Relaxed structures: Na2La2SbCl5

Hydrostatic pressure was applied to Na2La2SbCl5. The atoms and the lattice relaxed at each pressure.

Na2La2SbCl5 (I4/mmm), unstable to distortion according to a learned potential, relaxed in PBE+D3(BJ) (VASP):
{"group": "I4/mmm", "cell": {"a": 6.116, "c": 17.779}, "sites": [["Cl", "2a", 0, 0, 0], ["Cl", "8g", 0, 0.5, 0.154], ["La", "4c", 0, 0.5, 0], ["Na", "4e", 0, 0, 0.3198], ["Sb", "2b", 0, 0, 0.5]]}

Na2La2SbCl5 (I4/mmm), at 2 GPa, relaxed in PBE+D3(BJ) (VASP):
{"group": "I4/mmm", "cell": {"a": 5.953, "c": 17.198}, "sites": [["Cl", "2a", 0, 0, 0], ["Cl", "8g", 0, 0.5, 0.1581], ["La", "4c", 0, 0.5, 0], ["Na", "4e", 0, 0, 0.3097], ["Sb", "2b", 0, 0, 0.5]]}

Na2La2SbCl5 (I4/mmm), at 4 GPa, relaxed in PBE+D3(BJ) (VASP):
{"group": "I4/mmm", "cell": {"a": 5.848, "c": 16.871}, "sites": [["Cl", "2a", 0, 0, 0], ["Cl", "8g", 0, 0.5, 0.16], ["La", "4c", 0, 0.5, 0], ["Na", "4e", 0, 0, 0.3035], ["Sb", "2b", 0, 0, 0.5]]}

Na2La2SbCl5 (I4/mmm), at 6 GPa, relaxed in PBE+D3(BJ) (VASP):
{"group": "I4/mmm", "cell": {"a": 5.763, "c": 16.634}, "sites": [["Cl", "2a", 0, 0, 0], ["Cl", "8g", 0, 0.5, 0.1612], ["La", "4c", 0, 0.5, 0], ["Na", "4e", 0, 0, 0.2983], ["Sb", "2b", 0, 0, 0.5]]}

Na2La2SbCl5 (I4/mmm), at 8 GPa, relaxed in PBE+D3(BJ) (VASP):
{"group": "I4/mmm", "cell": {"a": 5.69, "c": 16.444}, "sites": [["Cl", "2a", 0, 0, 0], ["Cl", "8g", 0, 0.5, 0.162], ["La", "4c", 0, 0.5, 0], ["Na", "4e", 0, 0, 0.2936], ["Sb", "2b", 0, 0, 0.5]]}
